Computed properties of Al6SO2Se6 (Imm2)

Al6SO2Se6 was derived from Al2SSe2 (Imm2; itself a constructed crystal) by replacing 66.7% of the S by O in an ordered pattern.

Structure relaxed by HSE06 in the program VASP. Relaxed separately: r2SCAN (VASP) and the machine-learned potential MACE-MPA-0.

Computing times, on virtual CPUs of a shared Intel Xeon server
Method | k-points | One run
HSE06 (VASP) | 3×3×3 | 12 min on 16 CPUs
r2SCAN (VASP) | 5×5×5 | 6.2 min on 4 CPUs
LMBJ (VASP) | 5×5×5 | 6.1 min on 2 CPUs
MACE-MPA-0 | n/a | under 1 s on 1 CPU
One run is the wall time to compute the 15-atom cell from scratch, at fixed geometry with those k-points, plus any analysis of its bands, orbitals and charges, which differs between methods. Semilocal runs correct the energies, forces and stresses of HSE06 (VASP) for a coarse k-mesh, and a single run's time leaves them out.

The formation energy's elemental references include the S8 molecule. The HSE06 k-mesh is coarse, which can put its gap about 0.05 eV off.

The crystal is orthorhombic (Imm2). Its primitive cell in extended XYZ format, in Å:
15
Lattice="0 0 -5.6429 5.745 -5.5112 -2.8214 -5.745 -5.5112 2.8214" pbc="T T T"
Al -0.017 -1.589 -0.07
Al 1.915 -7.291 -2.903
Al -1.898 -7.1 -2.892
Al -1.898 -3.922 -2.892
Al -0.017 -9.433 -0.07
Al 1.915 -3.732 -2.903
O 5.703 -5.511 -3.478
O -1.873 -5.511 -3.478
S 1.915 -5.511 -4.158
Se 0.013 -3.594 -1.418
Se -3.83 -3.762 -1.424
Se -1.928 -9.106 -4.239
Se -1.928 -1.917 -4.239
Se 0.013 -7.428 -1.418
Se -3.83 -7.26 -1.424

Property | HSE06 | r2SCAN | MACE-MPA-0
Band gap (eV) | 4.02 | 3.52 | n/a
Formation energy (eV/atom) | −1.408 | −1.453 | −1.293
Volume per atom (Å³) | 23.82 | 23.52 | 24.06
Bulk modulus (GPa) | n/a | n/a | 31
Harmonic-mean electron mass (m_e) | n/a | 0.296 | n/a
Harmonic-mean hole mass (m_e) | n/a | 1.33 | n/a

In HSE06 the gap is indirect.

At 0 K, MACE-MPA-0 finds no imaginary vibration in a supercell of 30 atoms.